Relaxed structures: Pnma Co2Si(100) on P-6m2 WC(10-11)

2 cells of Co2Si(100) on 5 of WC(10-11), with [010] along [10-1-2]; the film is strained by +4.0% and +3.5% in the plane and −2.2% along its normal. The learned potential PET-MAD placed the film on the substrate, for up to three pairs of terminations. DFT then relaxed up to 6 Å on each side of the interface, with the rest of the substrate held and the rest of the film rigid, and the same atoms of each slab alone.

The interface (35 C, 40 Co, 20 Si and 35 W atoms), relaxed in r2SCAN+rVV10:
130
Lattice="0 7.5774 0 -7.2623 3.7887 0 0 0 38.4" pbc="T T F"
C -2.908 2.945 7.328
C -0.003 2.945 7.328
C -4.36 6.734 7.328
C -1.455 6.734 7.328
C -5.812 10.522 7.328
W -1.45 1.397 7.614
W -5.808 5.185 7.614
W -2.903 5.185 7.614
W -7.26 8.974 7.614
W -4.355 8.974 7.614
C -0.001 0.858 9.171
C -4.358 4.646 9.171
C -1.453 4.646 9.171
C -5.81 8.435 9.171
C -2.905 8.435 9.171
W -2.906 3.023 9.463
W -0.001 3.023 9.463
W -4.358 6.812 9.463
W -1.453 6.812 9.463
W -5.81 10.601 9.463
C -4.359 2.513 11.066
C -1.454 2.513 11.066
C -5.811 6.301 11.066
C -2.906 6.301 11.066
C -0.001 6.301 11.066
W 0 0.901 11.37
W -4.357 4.69 11.37
W -1.452 4.69 11.37
W -5.81 8.479 11.37
W -2.905 8.479 11.37
C -5.81 4.182 12.949
C -2.905 4.182 12.949
C 0 4.182 12.949
C -4.357 7.971 12.949
C -1.452 7.97 12.949
W -4.357 2.566 13.262
W -1.452 2.566 13.262
W -5.81 6.355 13.262
W -2.905 6.355 13.262
W 0 6.355 13.262
C -2.9 2.065 14.822
C -0.004 2.061 14.841
C -4.359 5.85 14.839
C -1.447 5.851 14.845
C -5.813 9.636 14.824
W -5.813 4.239 15.14
W -2.899 4.243 15.139
W -0.004 4.234 15.14
W -4.358 8.021 15.134
W -1.445 8.024 15.143
C -4.358 3.743 16.692
C -1.438 3.741 16.742
C -5.821 7.514 16.7
C -2.897 7.514 16.695
C 0.001 7.522 16.74
W -2.888 2.119 16.996
W -4.364 5.896 17.036
W -5.819 9.695 17.005
W -0.004 2.112 17.053
W -1.431 5.907 17.055
C -4.35 9.142 18.458
C -1.478 1.623 18.597
C -5.828 5.375 18.633
C -7.215 9.209 18.62
C -2.869 5.384 18.692
W -4.357 3.718 18.825
W -5.779 7.598 18.848
W -2.883 7.591 18.829
W -1.457 3.769 18.936
W -0.046 7.577 18.997
Co -4.409 5.854 20.021
Co -4.347 9.243 20.309
Co -1.757 1.717 20.54
Co -1.963 5.73 20.556
Si -6.772 9.364 20.678
Si -6.71 5.647 20.804
Si -3.038 3.654 21.195
Co -5.467 3.706 21.254
Si -3.111 7.534 21.404
Co -5.508 7.479 21.501
Co -0.718 3.776 21.736
Co -0.672 7.451 21.87
Co -3.852 5.558 22.339
Co -3.782 9.427 22.477
Si -1.414 1.815 23.022
Co -6.329 5.563 23.009
Si -1.457 5.592 23.031
Co -6.346 9.37 22.974
Si -5.111 3.69 23.562
Co -2.697 3.715 23.667
Si -5.105 7.478 23.677
Co -2.695 7.476 23.683
Co -0.227 3.684 24.234
Co -0.212 7.473 24.262
Co -4.311 5.572 24.692
Co -4.342 9.399 24.728
Co -1.819 1.806 25.283
Co -1.817 5.59 25.289
Si -6.699 5.587 25.392
Si -6.699 9.376 25.392
Si -3.069 3.693 25.916
Si -3.069 7.482 25.916
Co -5.464 3.701 26.013
Co -5.464 7.49 26.013
Co -0.682 3.697 26.611
Co -0.682 7.485 26.611
Co -3.882 5.588 27.029
Co -3.882 9.377 27.029
Si -1.478 1.802 27.669
Co -6.354 5.588 27.672
Si -1.478 5.591 27.669
Co -6.354 9.377 27.672
Si -5.056 3.695 28.226
Si -5.056 7.484 28.226
Co -2.683 3.696 28.274
Co -2.683 7.485 28.274
Co -0.211 3.694 28.922
Co -0.211 7.482 28.922
Co -4.199 5.589 29.452
Co -4.199 9.378 29.452
Co -1.792 1.801 29.881
Co -1.792 5.59 29.881
Si -6.727 5.589 30.264
Si -6.727 9.378 30.264
Co -5.462 3.694 30.444
Co -5.462 7.483 30.444
Si -3.07 3.696 30.525
Si -3.07 7.485 30.525
Co -0.732 3.695 31.067
Co -0.732 7.484 31.067

The strained slab of Pnma Co2Si(100) alone (40 Co and 20 Si atoms), relaxed in r2SCAN+rVV10:
60
Lattice="0 7.5774 0 -7.2623 3.7887 0 0 0 24" pbc="T T F"
Co -4.424 5.585 6.585
Co -4.424 9.373 6.585
Si -6.75 5.583 7.126
Si -6.75 9.372 7.126
Co -1.887 1.793 7.176
Co -1.887 5.582 7.176
Si -3.091 3.687 7.434
Si -3.091 7.476 7.434
Co -5.433 3.689 7.778
Co -5.433 7.478 7.778
Co -0.553 3.689 8.207
Co -0.553 7.477 8.207
Co -3.882 5.578 8.733
Co -3.882 9.367 8.733
Si -1.454 1.792 9.392
Co -6.332 5.579 9.376
Si -1.454 5.581 9.392
Co -6.332 9.368 9.376
Si -5.11 3.688 9.976
Co -2.729 3.686 9.979
Si -5.11 7.476 9.976
Co -2.729 7.474 9.979
Co -0.249 3.685 10.6
Co -0.249 7.473 10.6
Co -4.333 5.586 11.06
Co -4.333 9.374 11.06
Co -1.838 1.795 11.634
Co -1.838 5.583 11.634
Si -6.712 5.58 11.738
Si -6.712 9.369 11.738
Si -3.082 3.686 12.262
Si -3.082 7.475 12.262
Co -5.477 3.694 12.359
Co -5.477 7.483 12.359
Co -0.695 3.69 12.957
Co -0.695 7.478 12.957
Co -3.895 5.582 13.375
Co -3.895 9.37 13.375
Si -1.491 1.795 14.015
Co -6.367 5.582 14.018
Si -1.491 5.584 14.015
Co -6.367 9.37 14.018
Si -5.069 3.688 14.573
Co -2.696 3.689 14.62
Si -5.069 7.477 14.573
Co -2.696 7.478 14.62
Co -0.224 3.687 15.268
Co -0.224 7.475 15.268
Co -4.213 5.582 15.798
Co -4.213 9.371 15.798
Co -1.805 1.794 16.228
Co -1.805 5.583 16.228
Si -6.74 5.583 16.61
Si -6.74 9.371 16.61
Co -5.475 3.687 16.79
Co -5.475 7.476 16.79
Si -3.083 3.689 16.871
Si -3.083 7.478 16.871
Co -0.745 3.688 17.413
Co -0.745 7.477 17.413

The interface (35 C, 40 Co, 20 Si and 35 W atoms), relaxed in r2SCAN+rVV10:
130
Lattice="0 7.5774 0 -7.2623 3.7887 0 0 0 38.4" pbc="T T F"
C -2.908 2.945 7.36
C -0.003 2.945 7.36
C -4.36 6.734 7.36
C -1.455 6.734 7.36
C -5.812 10.522 7.36
W -1.45 1.397 7.646
W -5.808 5.185 7.646
W -2.903 5.185 7.646
W -7.26 8.974 7.646
W -4.355 8.974 7.646
C -0.001 0.858 9.202
C -4.358 4.646 9.202
C -1.453 4.646 9.202
C -5.81 8.435 9.202
C -2.905 8.435 9.202
W -2.906 3.023 9.495
W -0.001 3.023 9.495
W -4.358 6.812 9.495
W -1.453 6.812 9.495
W -5.81 10.601 9.495
C -4.359 2.513 11.098
C -1.454 2.513 11.098
C -5.811 6.301 11.098
C -2.906 6.301 11.098
C -0.001 6.301 11.098
W 0 0.901 11.402
W -4.357 4.69 11.402
W -1.452 4.69 11.402
W -5.81 8.479 11.402
W -2.905 8.479 11.402
C -5.81 4.182 12.981
C -2.905 4.182 12.981
C 0 4.182 12.981
C -4.357 7.971 12.981
C -1.452 7.97 12.981
W -4.357 2.566 13.294
W -1.452 2.566 13.294
W -5.81 6.355 13.294
W -2.905 6.355 13.294
W 0 6.355 13.294
C -2.906 2.063 14.868
C -0.002 2.061 14.87
C -4.356 5.852 14.863
C -1.453 5.854 14.864
C -5.81 9.642 14.858
W -5.807 4.242 15.173
W -2.906 4.237 15.175
W -0.003 4.236 15.169
W -4.358 8.028 15.169
W -1.454 8.03 15.178
C -5.817 7.526 16.729
C -4.35 3.744 16.774
C -1.455 3.726 16.755
C -2.914 7.524 16.767
C -7.254 11.316 16.761
W -5.805 9.706 17.038
W -2.918 2.114 17.067
W -7.252 5.896 17.07
W -4.358 5.907 17.053
W -1.456 5.912 17.056
C -1.461 1.568 18.581
C -2.888 5.423 18.602
C -0.022 5.42 18.572
C -4.397 9.201 18.605
C -5.748 5.421 18.686
W -1.462 3.754 18.916
W -5.843 7.625 18.866
W -2.993 7.565 18.949
W -7.221 11.339 18.936
W -4.329 3.837 18.974
Co -1.395 1.276 20.442
Co -0.089 5.195 20.472
Co -2.638 5.38 20.498
Co -4.869 9.459 20.459
Co -5.051 6.169 20.556
Co -2.743 2.848 21.325
Si -0.135 2.914 21.262
Si -1.103 6.834 21.382
Si -3.694 8.001 21.711
Co -6.553 4.578 21.84
Si -4.175 4.492 21.864
Co -5.991 8.225 22.151
Co -1.491 4.628 22.499
Co -1.715 8.461 22.728
Co -4.812 2.659 22.885
Co -4.815 6.34 22.976
Co -0.078 6.455 23.506
Co -0.067 2.687 23.592
Si -2.475 2.762 23.683
Si -2.459 6.447 23.679
Si -6.086 4.544 24.093
Co -3.766 8.328 24.221
Co -3.683 4.567 24.285
Si -6.171 8.366 24.313
Co -1.217 4.573 24.898
Co -1.185 0.78 24.954
Co -5.319 6.442 25.286
Co -5.321 10.27 25.259
Co -2.801 2.679 25.918
Co -2.801 6.467 25.918
Si -0.406 2.669 26.012
Si -0.406 6.458 26.012
Si -4.046 4.57 26.508
Si -4.046 8.359 26.508
Co -6.438 4.565 26.626
Co -6.438 8.354 26.626
Co -1.64 4.567 27.264
Co -1.64 8.356 27.264
Co -4.853 2.674 27.62
Co -4.853 6.463 27.62
Si -2.434 2.673 28.301
Co -0.053 2.67 28.274
Si -2.434 6.462 28.301
Co -0.053 6.459 28.274
Si -6.103 4.566 28.863
Co -3.681 4.568 28.853
Si -6.103 8.355 28.863
Co -3.681 8.357 28.853
Co -1.283 0.775 29.674
Co -1.283 4.564 29.674
Co -5.2 6.46 30.009
Co -5.2 10.249 30.009
Co -2.829 2.673 30.47
Co -2.829 6.461 30.47
Si -0.382 2.67 30.623
Si -0.382 6.459 30.623
Si -4.122 4.567 31.029
Si -4.122 8.356 31.029
Co -6.412 4.565 31.076
Co -6.412 8.353 31.076

The strained slab of Pnma Co2Si(100) alone (40 Co and 20 Si atoms), relaxed in r2SCAN+rVV10:
60
Lattice="0 7.5774 0 -7.2623 3.7887 0 0 0 24" pbc="T T F"
Co -1.491 0.807 6.689
Co -1.492 4.596 6.69
Co -5.282 6.488 6.933
Co -5.282 10.277 6.933
Si -0.347 2.7 7.417
Si -0.346 6.489 7.417
Co -2.778 2.698 7.695
Si -4.099 4.594 7.703
Co -2.778 6.487 7.695
Si -4.1 8.383 7.702
Co -6.485 4.593 8.149
Co -6.485 8.382 8.148
Co -1.694 4.593 8.873
Co -1.694 8.382 8.873
Co -4.868 2.699 9.147
Co -4.868 6.488 9.147
Co -0.114 2.699 9.779
Co -0.114 6.488 9.779
Si -2.504 2.699 9.945
Si -2.504 6.488 9.945
Si -6.14 4.595 10.372
Si -6.14 8.383 10.372
Co -3.765 4.595 10.482
Co -3.764 8.383 10.482
Co -1.225 0.804 11.155
Co -1.225 4.593 11.155
Co -5.365 6.49 11.493
Co -5.365 10.278 11.493
Co -2.846 2.706 12.144
Co -2.846 6.494 12.144
Si -0.451 2.696 12.237
Si -0.451 6.485 12.237
Si -4.091 4.597 12.733
Si -4.091 8.386 12.733
Co -6.483 4.592 12.851
Co -6.483 8.38 12.851
Co -1.685 4.594 13.489
Co -1.685 8.383 13.489
Co -4.897 2.701 13.846
Co -4.897 6.49 13.846
Si -2.479 2.7 14.526
Co -0.098 2.697 14.499
Si -2.479 6.489 14.526
Co -0.098 6.486 14.499
Si -6.148 4.593 15.088
Co -3.726 4.595 15.078
Si -6.148 8.382 15.088
Co -3.726 8.384 15.078
Co -1.327 0.802 15.899
Co -1.327 4.591 15.899
Co -5.245 6.487 16.234
Co -5.245 10.276 16.234
Co -2.873 2.7 16.696
Co -2.873 6.488 16.696
Si -0.427 2.697 16.848
Si -0.427 6.486 16.848
Co -6.456 4.591 17.301
Si -4.167 4.594 17.254
Co -6.456 8.38 17.301
Si -4.167 8.383 17.254

The interface (35 C, 40 Co, 20 Si and 35 W atoms), relaxed in r2SCAN+rVV10:
130
Lattice="0 7.5774 0 -7.2623 3.7887 0 0 0 38.4" pbc="T T F"
C -2.908 2.945 7.239
C -0.003 2.945 7.239
C -4.36 6.734 7.239
C -1.455 6.734 7.239
C -5.812 10.522 7.239
W -1.45 1.397 7.525
W -5.808 5.185 7.525
W -2.903 5.185 7.525
W -7.26 8.974 7.525
W -4.355 8.974 7.525
C -0.001 0.858 9.081
C -4.358 4.646 9.081
C -1.453 4.646 9.081
C -5.81 8.435 9.081
C -2.905 8.435 9.081
W -2.906 3.023 9.373
W -0.001 3.023 9.373
W -4.358 6.812 9.373
W -1.453 6.812 9.373
W -5.81 10.601 9.373
C -4.359 2.513 10.976
C -1.454 2.513 10.976
C -5.811 6.301 10.976
C -2.906 6.301 10.976
C -0.001 6.301 10.976
W 0 0.901 11.28
W -4.357 4.69 11.28
W -1.452 4.69 11.28
W -5.81 8.479 11.28
W -2.905 8.479 11.28
C -5.81 4.182 12.859
C -2.905 4.182 12.859
C 0 4.182 12.859
C -4.357 7.971 12.859
C -1.452 7.97 12.859
W -4.357 2.566 13.173
W -1.452 2.566 13.173
W -5.81 6.355 13.173
W -2.905 6.355 13.173
W 0 6.355 13.173
C -2.902 2.06 14.739
C -1.446 5.851 14.746
C -5.81 9.645 14.737
C -7.261 5.85 14.751
C -4.354 5.851 14.75
W -5.808 4.241 15.049
W -7.26 8.02 15.047
W -2.9 4.239 15.051
W -4.352 8.023 15.051
W -1.448 8.025 15.053
C -4.343 3.744 16.618
C -1.443 3.73 16.614
C -5.809 7.512 16.616
C -2.895 7.522 16.634
C 0 7.531 16.623
W -2.901 2.103 16.929
W -1.437 5.911 16.941
W -5.812 9.693 16.917
W 0 2.112 16.967
W -4.34 5.912 16.953
C -7.252 9.22 18.419
C -1.487 1.608 18.496
C -5.742 5.402 18.537
C -4.37 9.148 18.474
C -2.881 5.41 18.588
W -4.359 3.731 18.767
W -1.453 3.78 18.793
W -5.848 7.612 18.772
W -2.924 7.588 18.847
W -7.221 11.333 18.829
Co -4.533 5.716 20.213
Co -4.346 9.236 20.41
Si -1.869 1.802 20.462
Si -2.064 5.639 20.499
Si -5.608 3.615 21.011
Co -0.581 3.738 21.058
Co -0.824 7.45 21.078
Si -5.544 7.477 21.239
Co -3.148 3.709 21.339
Co -3.224 7.4 21.65
Co -6.409 5.517 22.003
Co -6.408 9.379 22.054
Co -1.623 1.806 22.69
Si -4.014 5.517 22.719
Co -1.62 5.52 22.703
Si -3.976 9.371 22.767
Si -0.399 7.451 23.308
Co -5.236 3.667 23.365
Si -0.395 3.654 23.351
Co -5.222 7.433 23.42
Co -2.785 3.656 23.956
Co -2.729 7.452 24.008
Co -6.861 5.546 24.369
Co -6.866 9.347 24.38
Co -4.34 5.543 25
Co -4.348 9.344 25.005
Si -1.972 1.773 25.121
Si -1.975 5.546 25.122
Si -5.594 3.654 25.618
Si -5.594 7.443 25.618
Co -0.727 3.663 25.715
Co -0.727 7.451 25.715
Co -3.233 3.658 26.351
Co -3.233 7.447 26.351
Co -6.368 5.549 26.695
Co -6.368 9.338 26.695
Co -1.646 1.76 27.357
Co -1.646 5.549 27.357
Si -4.03 5.553 27.452
Si -4.03 9.341 27.452
Si -0.37 3.656 27.904
Si -0.37 7.444 27.904
Co -5.248 3.658 28.083
Co -5.248 7.447 28.083
Co -2.72 3.654 28.689
Co -2.72 7.443 28.689
Co -6.845 5.552 28.982
Co -6.845 9.341 28.982
Co -4.336 5.555 29.701
Co -4.336 9.344 29.701
Si -1.974 1.766 30.122
Si -1.974 5.555 30.122
Co -0.658 3.659 30.181
Co -0.658 7.447 30.181
Si -5.486 3.661 30.42
Si -5.486 7.45 30.42
Co -3.151 3.662 30.883
Co -3.151 7.451 30.883
Co -6.627 5.556 31.152
Co -6.627 9.345 31.152

The strained slab of Pnma Co2Si(100) alone (40 Co and 20 Si atoms), relaxed in r2SCAN+rVV10:
60
Lattice="0 7.5774 0 -7.2623 3.7887 0 0 0 24" pbc="T T F"
Si -2.06 1.746 6.743
Co -4.328 5.534 6.675
Si -2.06 5.534 6.743
Co -4.328 9.323 6.674
Si -5.541 3.641 7.122
Si -5.542 7.43 7.122
Co -0.735 3.638 7.303
Co -0.735 7.427 7.303
Co -3.104 3.64 7.788
Co -3.103 7.429 7.788
Co -6.452 5.536 8.102
Co -6.452 9.325 8.102
Co -1.592 1.745 8.921
Si -4.019 5.534 8.891
Co -1.592 5.533 8.921
Si -4.019 9.322 8.891
Co -5.223 3.639 9.497
Si -0.337 3.641 9.459
Co -5.223 7.428 9.497
Si -0.337 7.43 9.459
Co -2.736 3.641 10.151
Co -2.736 7.43 10.151
Co -6.797 5.537 10.505
Co -6.797 9.325 10.505
Co -4.317 5.534 11.146
Co -4.317 9.323 11.146
Si -1.943 1.748 11.282
Si -1.943 5.537 11.282
Si -5.561 3.638 11.759
Si -5.561 7.426 11.759
Co -0.694 3.646 11.856
Co -0.694 7.435 11.856
Co -3.2 3.642 12.492
Co -3.2 7.43 12.492
Co -6.335 5.533 12.836
Co -6.335 9.321 12.836
Co -1.612 1.744 13.498
Co -1.612 5.532 13.498
Si -3.997 5.536 13.593
Si -3.997 9.325 13.593
Si -0.337 3.639 14.045
Si -0.337 7.428 14.045
Co -5.215 3.641 14.224
Co -5.215 7.43 14.224
Co -2.687 3.638 14.83
Co -2.687 7.426 14.83
Co -6.812 5.535 15.123
Co -6.812 9.324 15.123
Co -4.303 5.538 15.842
Co -4.303 9.327 15.842
Si -1.94 1.749 16.263
Co -0.625 3.642 16.322
Si -1.94 5.538 16.263
Co -0.625 7.431 16.322
Si -5.453 3.645 16.561
Si -5.453 7.433 16.561
Co -3.118 3.646 17.024
Co -3.118 7.434 17.024
Co -6.593 5.54 17.293
Co -6.593 9.329 17.293
